Relaxed structures: C2/m SrBi2O4(100) on Pnma BeAl2O4(010)

3 cells of SrBi2O4(100) on 2 of BeAl2O4(010), with [010] along [001]; the film is strained by +3.6% and +1.8% in the plane and −1.7% along its normal. The learned potential PET-MAD placed the film on the substrate, for up to three pairs of terminations. DFT then relaxed up to 6 Å on each side of the interface, with the rest of the substrate held and the rest of the film rigid, and the same atoms of each slab alone.

The interface (48 Al, 24 Be, 24 Bi, 144 O and 12 Sr atoms), relaxed in r2SCAN+rVV10:
252
Lattice="4.4146 0 0 0 18.7545 0 0 0 48" pbc="T T F"
O 3.257 8.018 6.816
O 3.257 17.395 6.816
O 0.931 1.437 7.002
Al 4.34 9.311 7.05
O 0.931 10.814 7.002
Al 4.34 18.688 7.05
Be 1.858 0.814 8.182
O 0.894 4.022 8.226
O 3.102 5.615 8.168
Be 1.858 10.191 8.182
O 0.894 13.399 8.226
O 3.102 14.992 8.168
O 3.402 0.886 8.307
Al 2.436 7.301 8.252
O 1.136 8.678 8.27
O 3.402 10.263 8.307
Al 2.436 16.678 8.252
O 1.136 18.056 8.27
Al 0.092 2.456 8.405
Be 0.144 5.353 8.39
Al 0.092 11.833 8.405
Be 0.144 14.73 8.39
Al 2.172 4.665 9.43
O 1.042 6.223 9.4
Al 2.172 14.043 9.43
O 1.042 15.6 9.4
O 1.134 1.477 9.568
O 1.134 10.854 9.568
O 3.304 3.137 9.668
O 3.301 7.865 9.745
Al 0.002 9.361 9.664
O 3.304 12.514 9.668
O 3.301 17.243 9.745
Al 0.002 18.738 9.664
O 1.258 3.849 10.94
O 3.343 5.314 10.931
Al 0.031 6.799 10.944
O 1.258 13.227 10.94
O 3.343 14.691 10.931
Al 0.031 16.176 10.944
O 3.275 0.636 10.996
Al 2.188 2.153 10.987
Be 4.104 3.845 10.953
O 0.952 8.513 10.989
Be 2.506 8.518 11.006
O 3.275 10.014 10.996
Al 2.188 11.53 10.987
Be 4.104 13.223 10.953
O 0.952 17.89 10.989
Be 2.506 17.895 11.006
O 3.34 3.157 12.246
O 3.282 7.845 12.246
O 3.34 12.534 12.246
O 3.282 17.223 12.246
Al 0 0 12.329
Al 2.207 4.689 12.329
Al 0 9.377 12.329
Al 2.207 14.066 12.329
O 1.133 1.532 12.412
O 1.075 6.221 12.412
O 1.133 10.909 12.412
O 1.075 15.598 12.412
O 3.474 0.847 13.694
Be 1.916 0.871 13.694
Al 4.392 2.556 13.694
O 1.067 4.059 13.694
O 3.148 5.536 13.694
Be 0.291 5.56 13.694
Al 2.23 7.244 13.694
O 1.141 8.748 13.694
Be 1.916 10.248 13.694
O 3.474 10.225 13.694
Al 4.392 11.933 13.694
O 1.067 13.437 13.694
Be 0.291 14.937 13.694
O 3.148 14.913 13.694
Al 2.23 16.622 13.694
O 1.141 18.125 13.694
O 1.133 1.532 14.976
O 1.075 6.221 14.976
O 1.133 10.909 14.976
O 1.075 15.598 14.976
Al 0 0 15.059
O 3.34 3.157 15.143
Al 2.207 4.689 15.059
O 3.282 7.845 15.143
Al 0 9.377 15.059
O 3.34 12.534 15.143
Al 2.207 14.066 15.059
O 3.282 17.223 15.143
O 3.274 0.629 16.424
Al 2.185 2.133 16.424
O 1.267 3.841 16.424
Be 4.123 3.818 16.424
O 3.348 5.318 16.424
Al 0.022 6.821 16.424
O 0.941 8.53 16.424
Be 2.499 8.506 16.424
O 3.274 10.007 16.424
Al 2.185 11.51 16.424
O 1.267 13.219 16.424
Be 4.123 13.195 16.424
O 3.348 14.695 16.424
Al 0.022 16.199 16.424
O 0.941 17.907 16.424
Be 2.499 17.884 16.424
O 3.34 3.157 17.706
O 3.282 7.845 17.706
O 3.34 12.534 17.706
O 3.282 17.223 17.706
Al 0 0 17.789
Al 2.207 4.689 17.789
Al 0 9.377 17.789
Al 2.207 14.066 17.789
O 1.133 1.532 17.873
O 1.075 6.221 17.873
O 1.133 10.909 17.873
O 1.075 15.598 17.873
Al 4.399 2.554 19.121
O 1.067 4.062 19.132
Be 0.291 5.545 19.119
O 3.15 5.559 19.149
Al 4.398 11.92 19.135
O 1.074 13.43 19.134
Be 0.299 14.912 19.105
O 3.162 14.924 19.13
Al 2.233 16.629 19.141
Be 1.896 0.844 19.153
O 3.464 0.837 19.172
Al 2.229 7.26 19.172
O 1.132 8.757 19.203
Be 1.895 10.224 19.179
O 3.465 10.217 19.193
O 1.138 18.128 19.182
O 1.107 15.59 20.34
O 1.094 1.55 20.43
O 1.074 6.207 20.381
O 3.331 3.213 20.506
Al 2.198 4.725 20.514
O 1.099 10.94 20.468
O 3.361 12.598 20.549
Al 2.212 14.09 20.493
Al 4.38 0.037 20.663
O 3.232 7.847 20.729
Al 4.374 9.401 20.706
O 3.255 17.211 20.685
Al 2.313 2.216 21.665
Be 2.33 8.708 21.73
Al 2.315 11.644 21.726
Be 2.344 18.076 21.668
O 1.19 3.769 21.831
O 3.368 14.78 21.829
Al 0.206 16.165 21.767
O 3.094 0.636 21.867
Be 4.053 3.845 21.906
O 3.307 5.338 21.911
Al 0.19 6.733 21.87
O 3.085 10.044 21.924
O 1.246 13.234 21.872
Be 4.115 13.259 21.935
O 0.889 17.852 21.928
O 0.874 8.447 21.982
O 3.201 3.108 23.025
O 3.198 12.606 23.092
Al 2.295 14.272 23.211
O 1.037 15.535 23.218
Al 2.037 4.589 23.25
O 1.04 6.045 23.282
O 2.928 14.747 24.878
O 1.653 3.976 24.964
Bi 3.581 16.924 24.971
Bi 4.094 10.791 25.194
Bi 4.058 4.623 25.405
Bi 1.986 1.676 25.636
Bi 1.895 8.085 25.644
O 1.966 10.251 25.61
O 4.162 8.725 25.798
Bi 1.084 14.068 25.907
O 3.91 2.545 25.983
O 0.618 16.128 26.192
O 3.012 18.149 26.553
O 4.158 11.76 27.049
O 4.217 5.289 27.314
O 1.724 1.874 27.628
O 1.894 8.055 27.676
O 1.849 14.228 27.759
Sr 1.834 10.482 28.241
Sr 1.824 4.216 28.448
Sr 1.831 16.657 28.386
Sr 3.942 1.067 28.582
Sr 4.089 7.317 28.693
Sr 3.972 13.38 28.901
O 4.02 3.358 29.433
O 4.044 9.755 29.417
O 4.021 15.919 29.404
O 1.812 6.159 29.912
O 1.812 12.411 29.912
O 1.812 18.662 29.912
Bi 4.023 3.414 31.43
Bi 4.023 9.666 31.43
Bi 4.023 15.917 31.43
O 1.818 2.757 31.523
O 1.818 9.009 31.523
O 1.818 15.261 31.523
O 4.022 1.262 31.554
O 4.022 7.513 31.554
O 4.022 13.765 31.554
Bi 1.815 0.631 31.819
Bi 1.815 6.883 31.819
Bi 1.815 13.134 31.819
Bi 1.815 3.846 34.681
Bi 1.815 10.098 34.681
Bi 1.815 16.349 34.681
O 4.024 3.215 34.945
O 4.024 9.466 34.945
O 4.024 15.718 34.945
O 1.814 1.722 34.976
O 1.814 7.973 34.976
O 1.814 14.225 34.976
Bi 4.022 1.065 35.067
Bi 4.022 7.317 35.067
Bi 4.022 13.568 35.067
O 1.817 4.571 36.584
O 1.817 10.823 36.584
O 1.817 17.074 36.584
O 4.023 1.089 37.081
O 4.023 7.341 37.081
O 4.023 13.592 37.081
Sr 4.024 3.494 37.757
Sr 4.024 9.746 37.757
Sr 4.024 15.997 37.757
Sr 1.816 0.26 38.151
Sr 1.816 6.511 38.151
Sr 1.816 12.763 38.151
O 1.816 2.687 38.847
O 1.816 8.938 38.847
O 1.816 15.19 38.847
O 4.02 5.428 39.293
O 4.02 11.679 39.293
O 4.02 17.931 39.293
O 1.817 0.496 40.921
O 4.026 1.999 40.882
Bi 1.813 2.647 40.857
O 1.817 6.747 40.921
O 4.026 8.251 40.882
Bi 1.813 8.898 40.857
O 1.817 12.999 40.921
O 4.026 14.502 40.882
Bi 1.813 15.15 40.857
Bi 4.021 6.133 41.188
Bi 4.021 12.384 41.188
Bi 4.021 18.636 41.188

The strained slab of C2/m SrBi2O4(100) alone (24 Bi, 48 O and 12 Sr atoms), relaxed in r2SCAN+rVV10:
84
Lattice="4.4146 0 0 0 18.7545 0 0 0 30.24" pbc="T T F"
Bi 4.026 4.591 7.175
Bi 4.026 10.842 7.175
Bi 4.025 17.093 7.175
Bi 1.818 1.838 7.53
O 4.026 2.486 7.512
O 1.819 3.99 7.468
Bi 1.818 8.089 7.53
O 4.026 8.737 7.512
O 1.819 10.242 7.467
Bi 1.818 14.341 7.53
O 4.026 14.988 7.512
O 1.819 16.493 7.467
O 4.026 5.316 9.058
O 4.026 11.567 9.058
O 4.026 17.819 9.058
O 1.818 1.795 9.533
O 1.818 8.046 9.533
O 1.818 14.298 9.533
Sr 1.818 4.225 10.215
Sr 1.819 10.477 10.214
Sr 1.818 16.728 10.214
Sr 4.026 0.992 10.622
Sr 4.026 7.244 10.623
Sr 4.026 13.495 10.623
O 4.027 3.406 11.293
O 4.027 9.658 11.293
O 4.027 15.909 11.293
O 1.816 6.162 11.783
O 1.816 12.413 11.783
O 1.816 18.665 11.783
Bi 4.028 3.417 13.3
Bi 4.028 9.668 13.3
Bi 4.028 15.92 13.3
O 4.027 1.265 13.425
O 1.822 2.76 13.394
O 4.027 7.516 13.425
O 1.822 9.012 13.394
O 4.027 13.768 13.425
O 1.822 15.263 13.394
Bi 1.82 0.634 13.689
Bi 1.82 6.885 13.689
Bi 1.82 13.137 13.689
Bi 1.82 3.849 16.551
Bi 1.82 10.101 16.551
Bi 1.82 16.352 16.551
O 1.818 1.724 16.846
O 4.028 3.218 16.816
O 1.818 7.976 16.846
O 4.028 9.469 16.816
O 1.818 14.227 16.846
O 4.028 15.721 16.816
Bi 4.026 1.068 16.937
Bi 4.026 7.319 16.937
Bi 4.026 13.571 16.937
O 1.821 4.574 18.455
O 1.821 10.826 18.455
O 1.821 17.077 18.455
O 4.027 1.092 18.951
O 4.027 7.344 18.951
O 4.027 13.595 18.951
Sr 4.028 3.497 19.628
Sr 4.028 9.749 19.628
Sr 4.028 16 19.628
Sr 1.82 0.263 20.022
Sr 1.82 6.514 20.022
Sr 1.82 12.766 20.022
O 1.82 2.689 20.718
O 1.82 8.941 20.718
O 1.82 15.192 20.718
O 4.024 5.431 21.164
O 4.024 11.682 21.164
O 4.024 17.934 21.164
Bi 1.817 2.649 22.727
Bi 1.817 8.901 22.727
Bi 1.817 15.152 22.727
O 1.822 0.498 22.792
O 4.03 2.002 22.752
O 1.822 6.75 22.792
O 4.03 8.253 22.752
O 1.822 13.001 22.792
O 4.03 14.505 22.752
Bi 4.026 6.135 23.058
Bi 4.026 12.387 23.058
Bi 4.026 18.638 23.058
